Relaxed structures from a DFT study of EtOH adsorbed on amorphous Si3N4 with 4.3 NH2 and 4.3 NH per nm²

They can include metastable forms and reference structures, such as a clean host or a free molecule. Learned potentials proposed many of the starting structures, and made any amorphous part.

A slab (C2H34N46OSi31), relaxed in r2SCAN+rVV10 with the first 39 atoms held:
114
Lattice="10.7284 0 0 0.5929 10.8538 0 0 0 30" pbc="T T F"
H 2.188 4.547 5
H 5.754 2.33 5.18
H 10.494 4.261 5.169
H 3.997 7.335 5.398
H 6.981 8.052 5.417
H 3.483 2.948 5.589
H 6.258 10.457 5.727
H 5.228 4.859 5.786
Si 1.007 4.577 5.898
H 1.956 8.568 6.009
H 10.335 1.802 6.179
N 3.734 6.919 6.282
Si 5.192 1.868 6.478
N 3.711 2.662 6.536
N 8.811 6.255 6.483
H 2.967 10.382 6.474
N 5.474 0.144 6.553
H 8.732 0.884 6.606
H 11.187 8.916 6.608
N 0.959 6.191 6.706
Si 7.428 7.49 6.714
N 8.138 0.096 6.828
Si 4.791 5.75 6.882
Si 2.231 7.385 6.867
N 10.335 8.554 7.019
N 1.193 3.546 7.276
Si 10.277 6.88 7.401
N 3.258 10.443 7.433
Si 10.619 2.415 7.501
N 6.178 6.616 7.522
Si 6.697 0.455 7.707
N 6.376 2.136 7.84
Si 2.889 3.427 7.774
Si 9.291 9.658 7.783
Si 8.696 4.95 7.914
N 7.897 8.588 7.904
N 9.094 3.269 7.985
N 3.942 4.813 8.137
N 2.371 7.853 8.543
Si 2.26 0.795 8.617
N 0.538 1.139 8.565
Si 3.484 9.262 8.63
Si 7.496 3.03 8.839
N 9.805 5.959 8.788
N 7.274 4.742 8.892
N 3.078 2.264 9
N 4.977 8.63 9.001
Si 6.637 8.916 9.039
Si 6.422 6.201 9.215
N 7.101 10.53 9.342
N 9.642 10.515 9.318
Si 3.918 5.1 9.817
N 3.418 10.559 9.809
Si 10.52 0.269 9.902
Si 1.961 7.076 10.1
N 7.034 7.588 10.097
N 5.006 6.288 10.237
N 2.292 5.35 10.261
N 7.785 2.464 10.46
Si 10.036 5.749 10.452
Si 8.419 10.328 10.513
Si 3.658 2.451 10.623
N 4.632 3.805 10.62
Si 4.698 7.945 10.618
N 0.956 9.684 10.621
N 10.531 4.117 10.837
N 11.11 7.057 10.764
N 3.029 7.996 11.143
N 4.737 1.266 11.231
N 10.478 1.363 11.271
Si 9.424 2.776 11.282
Si 4.373 10.705 11.262
Si 1.465 4.259 11.369
Si 10.628 8.576 11.431
N 8.949 8.853 11.382
Si 6.446 1.77 11.545
H 4.983 4.109 11.523
N 8.736 6.029 11.524
N 2.228 2.703 11.586
Si 7.9 7.5 11.553
N 5.258 9.279 11.588
Si 2.14 9.368 11.844
N 7.38 0.384 11.892
Si 1.266 1.403 12.226
H 8.569 5.304 12.215
N 2.938 10.837 12.318
H 5.754 9.12 12.46
H 7.873 10.686 12.731
N 6.215 2.776 12.914
N 8.987 3.237 12.897
N 1.639 5.009 12.94
N 0.856 8.812 12.883
H 6.766 3.612 13.037
H 1.187 5.914 13.017
N 6.969 7.586 13.012
H 6.221 6.904 13.127
H 5.27 2.909 13.235
H 3.514 5.4 13.176
H 8.414 2.577 13.411
H 9.824 3.405 13.446
O 4.439 5.462 13.511
H 0.962 8.154 13.64
H 1.34 4.413 13.705
N 0.778 1.849 13.83
H 7.525 7.593 13.857
H 10.703 1.327 14.159
H 1.523 1.72 14.505
H 4.189 3.961 14.931
C 4.389 5.043 14.868
H 6.535 4.888 15.012
H 3.567 5.55 15.391
C 5.705 5.364 15.538
H 5.873 6.442 15.548
H 5.707 5.006 16.569

A slab (C2H34N46OSi31), relaxed in r2SCAN+rVV10 with the first 39 atoms held:
114
Lattice="10.7284 0 0 0.5929 10.8538 0 0 0 30" pbc="T T F"
H 2.188 4.547 5
H 5.754 2.33 5.18
H 10.494 4.261 5.169
H 3.997 7.335 5.398
H 6.981 8.052 5.417
H 3.483 2.948 5.589
H 6.258 10.457 5.727
H 5.228 4.859 5.786
Si 1.007 4.577 5.898
H 1.956 8.568 6.009
H 10.335 1.802 6.179
N 3.734 6.919 6.282
Si 5.192 1.868 6.478
N 3.711 2.662 6.536
N 8.811 6.255 6.483
H 2.967 10.382 6.474
N 5.474 0.144 6.553
H 8.732 0.884 6.606
H 11.187 8.916 6.608
N 0.959 6.191 6.706
Si 7.428 7.49 6.714
N 8.138 0.096 6.828
Si 4.791 5.75 6.882
Si 2.231 7.385 6.867
N 10.335 8.554 7.019
N 1.193 3.546 7.276
Si 10.277 6.88 7.401
N 3.258 10.443 7.433
Si 10.619 2.415 7.501
N 6.178 6.616 7.522
Si 6.697 0.455 7.707
N 6.376 2.136 7.84
Si 2.889 3.427 7.774
Si 9.291 9.658 7.783
Si 8.696 4.95 7.914
N 7.897 8.588 7.904
N 9.094 3.269 7.985
N 3.942 4.813 8.137
N 2.371 7.853 8.543
Si 2.26 0.796 8.618
N 0.538 1.139 8.565
Si 3.484 9.262 8.63
Si 7.496 3.03 8.84
N 9.806 5.958 8.787
N 7.274 4.742 8.892
N 3.078 2.264 9
N 4.977 8.63 9.002
Si 6.637 8.916 9.039
Si 6.421 6.201 9.213
N 7.1 10.53 9.342
N 9.641 10.514 9.319
Si 3.918 5.101 9.818
N 3.419 10.559 9.81
Si 10.52 0.268 9.901
Si 1.961 7.076 10.1
N 7.035 7.587 10.094
N 5.006 6.289 10.233
N 2.292 5.351 10.262
N 7.786 2.465 10.461
Si 10.039 5.748 10.451
Si 8.417 10.331 10.514
Si 3.659 2.451 10.624
N 4.631 3.805 10.62
Si 4.697 7.944 10.619
N 0.957 9.683 10.618
N 10.532 4.116 10.836
N 11.109 7.058 10.763
N 3.028 7.996 11.144
N 4.738 1.267 11.235
N 10.478 1.361 11.271
Si 9.424 2.775 11.282
Si 4.373 10.706 11.264
Si 1.465 4.256 11.368
Si 10.626 8.577 11.428
N 8.946 8.854 11.384
H 5.003 4.101 11.516
N 8.741 6.028 11.524
Si 7.902 7.496 11.548
Si 6.445 1.775 11.554
N 2.227 2.7 11.584
N 5.257 9.278 11.59
Si 2.138 9.368 11.845
N 7.379 0.387 11.894
Si 1.266 1.402 12.226
H 8.566 5.3 12.21
N 2.938 10.835 12.319
H 5.768 9.123 12.453
H 7.879 10.69 12.735
N 6.213 2.785 12.916
N 8.992 3.234 12.898
N 1.639 5.003 12.941
N 0.849 8.818 12.881
H 1.185 5.907 13.018
N 6.955 7.563 13.002
H 6.787 3.601 13.066
H 6.216 6.864 13.072
H 3.508 5.366 13.162
H 5.274 2.936 13.251
H 8.426 2.569 13.413
H 9.831 3.404 13.443
O 4.449 5.464 13.446
H 0.941 8.17 13.648
H 1.339 4.404 13.704
N 0.781 1.848 13.83
H 7.498 7.544 13.856
H 10.708 1.324 14.162
H 4.416 7.968 14.431
H 1.529 1.721 14.503
H 2.811 7.276 14.668
C 4.411 5.842 14.816
C 3.847 7.238 15.009
H 5.441 5.79 15.181
H 3.828 5.114 15.396
H 3.87 7.529 16.063

A slab (C2H34N46OSi31), relaxed in r2SCAN+rVV10 with the first 39 atoms held:
114
Lattice="10.7284 0 0 0.5929 10.8538 0 0 0 30" pbc="T T F"
H 2.188 4.547 5
H 5.754 2.33 5.18
H 10.494 4.261 5.169
H 3.997 7.335 5.398
H 6.981 8.052 5.417
H 3.483 2.948 5.589
H 6.258 10.457 5.727
H 5.228 4.859 5.786
Si 1.007 4.577 5.898
H 1.956 8.568 6.009
H 10.335 1.802 6.179
N 3.734 6.919 6.282
Si 5.192 1.868 6.478
N 3.711 2.662 6.536
N 8.811 6.255 6.483
H 2.967 10.382 6.474
N 5.474 0.144 6.553
H 8.732 0.884 6.606
H 11.187 8.916 6.608
N 0.959 6.191 6.706
Si 7.428 7.49 6.714
N 8.138 0.096 6.828
Si 4.791 5.75 6.882
Si 2.231 7.385 6.867
N 10.335 8.554 7.019
N 1.193 3.546 7.276
Si 10.277 6.88 7.401
N 3.258 10.443 7.433
Si 10.619 2.415 7.501
N 6.178 6.616 7.522
Si 6.697 0.455 7.707
N 6.376 2.136 7.84
Si 2.889 3.427 7.774
Si 9.291 9.658 7.783
Si 8.696 4.95 7.914
N 7.897 8.588 7.904
N 9.094 3.269 7.985
N 3.942 4.813 8.137
N 2.371 7.853 8.543
Si 2.26 0.795 8.617
N 0.537 1.138 8.565
Si 3.484 9.262 8.63
Si 7.496 3.029 8.84
N 9.806 5.958 8.787
N 7.274 4.741 8.892
N 3.078 2.264 9
N 4.978 8.631 9.002
Si 6.637 8.916 9.039
Si 6.422 6.201 9.214
N 7.1 10.529 9.343
N 9.642 10.512 9.32
Si 3.919 5.101 9.818
N 3.417 10.559 9.809
Si 10.519 0.267 9.902
Si 1.96 7.076 10.101
N 7.038 7.587 10.094
N 5.007 6.29 10.235
N 2.293 5.351 10.263
N 7.787 2.463 10.46
Si 10.037 5.748 10.451
Si 8.417 10.329 10.514
Si 3.659 2.452 10.623
N 4.632 3.805 10.619
Si 4.697 7.945 10.618
N 0.955 9.682 10.621
N 10.53 4.115 10.836
N 11.109 7.057 10.764
N 3.028 7.995 11.145
N 4.737 1.267 11.231
N 10.479 1.361 11.271
Si 9.423 2.774 11.281
Si 4.373 10.707 11.262
Si 1.464 4.256 11.367
Si 10.627 8.575 11.434
N 8.946 8.854 11.389
H 4.997 4.102 11.518
N 8.738 6.026 11.524
Si 7.901 7.497 11.549
Si 6.444 1.773 11.552
N 2.227 2.702 11.582
N 5.258 9.28 11.587
Si 2.139 9.369 11.844
N 7.38 0.386 11.893
Si 1.267 1.403 12.225
H 8.566 5.3 12.212
N 2.938 10.836 12.318
H 5.744 9.117 12.463
H 7.875 10.689 12.734
N 6.214 2.779 12.916
N 8.991 3.231 12.899
N 1.632 5.002 12.942
N 0.856 8.812 12.884
H 1.186 5.91 13.015
N 6.952 7.563 13.002
H 6.798 3.587 13.066
H 6.231 6.849 13.087
H 5.273 2.958 13.232
H 3.471 5.285 13.205
H 8.429 2.562 13.413
H 9.831 3.399 13.443
O 4.417 5.31 13.49
H 0.961 8.155 13.643
H 1.315 4.406 13.7
N 0.783 1.853 13.829
H 7.491 7.582 13.858
H 10.715 1.324 14.166
H 1.534 1.735 14.499
C 4.431 5.715 14.853
H 4.447 6.814 14.919
H 6.564 5.433 15.017
H 3.518 5.373 15.356
H 5.611 4.044 15.541
C 5.65 5.135 15.538
H 5.717 5.485 16.569

A slab (H28N46Si31), relaxed in r2SCAN+rVV10 with the first 39 atoms held:
105
Lattice="10.7284 0 0 0.5929 10.8538 0 0 0 26" pbc="T T F"
H 2.188 4.547 5
H 5.754 2.33 5.18
H 10.494 4.261 5.169
H 3.997 7.335 5.398
H 6.981 8.052 5.417
H 3.483 2.948 5.589
H 6.258 10.457 5.727
H 5.228 4.859 5.786
Si 1.007 4.577 5.898
H 1.956 8.568 6.009
H 10.335 1.802 6.179
N 3.734 6.919 6.282
Si 5.192 1.868 6.478
N 3.711 2.662 6.536
N 8.811 6.255 6.483
H 2.967 10.382 6.474
N 5.474 0.144 6.553
H 8.732 0.884 6.606
H 11.187 8.916 6.608
N 0.959 6.191 6.706
Si 7.428 7.49 6.714
N 8.138 0.096 6.828
Si 4.791 5.75 6.882
Si 2.231 7.385 6.867
N 10.335 8.554 7.019
N 1.193 3.546 7.276
Si 10.277 6.88 7.401
N 3.258 10.443 7.433
Si 10.619 2.415 7.501
N 6.178 6.616 7.522
Si 6.697 0.455 7.707
N 6.376 2.136 7.84
Si 2.889 3.427 7.774
Si 9.291 9.658 7.783
Si 8.696 4.95 7.914
N 7.897 8.588 7.904
N 9.094 3.269 7.985
N 3.942 4.813 8.137
N 2.371 7.853 8.543
Si 2.26 0.795 8.616
N 0.538 1.137 8.561
Si 3.485 9.261 8.629
Si 7.496 3.029 8.837
N 9.803 5.959 8.787
N 7.274 4.74 8.891
N 3.076 2.261 8.996
N 4.979 8.625 9
Si 6.638 8.916 9.039
Si 6.423 6.199 9.216
N 7.101 10.53 9.344
N 9.643 10.518 9.316
Si 3.917 5.099 9.823
N 3.425 10.559 9.807
Si 10.523 0.267 9.897
Si 1.962 7.07 10.101
N 7.04 7.588 10.096
N 5.013 6.284 10.249
N 2.291 5.347 10.267
Si 10.04 5.742 10.449
N 7.788 2.459 10.457
Si 8.422 10.338 10.511
Si 3.652 2.448 10.62
N 4.631 3.793 10.595
Si 4.698 7.944 10.616
N 0.963 9.682 10.612
N 10.531 4.112 10.83
N 11.108 7.056 10.759
N 3.032 7.994 11.142
N 4.74 1.269 11.239
N 10.479 1.355 11.269
Si 9.435 2.774 11.273
Si 4.377 10.706 11.261
Si 1.469 4.262 11.397
Si 10.634 8.577 11.424
N 8.955 8.864 11.379
Si 6.448 1.777 11.54
H 5.081 4.023 11.474
N 8.728 6.022 11.512
Si 7.918 7.506 11.541
N 2.223 2.693 11.581
N 5.263 9.277 11.585
Si 2.143 9.367 11.839
N 7.384 0.392 11.899
Si 1.269 1.397 12.224
H 8.583 5.319 12.228
N 2.944 10.831 12.316
H 5.76 9.12 12.455
H 7.847 10.673 12.72
N 6.192 2.861 12.836
N 9.004 3.202 12.906
N 0.858 8.813 12.877
N 1.613 4.973 12.958
N 7.026 7.626 13.03
H 1.285 5.92 13.078
H 6.908 3.479 13.184
H 6.365 6.883 13.226
H 8.562 2.444 13.416
H 5.36 2.802 13.399
H 9.848 3.44 13.418
H 0.964 8.146 13.626
H 1.367 4.392 13.748
N 0.78 1.819 13.833
H 7.61 7.755 13.846
H 10.718 1.276 14.159
H 1.531 1.694 14.502
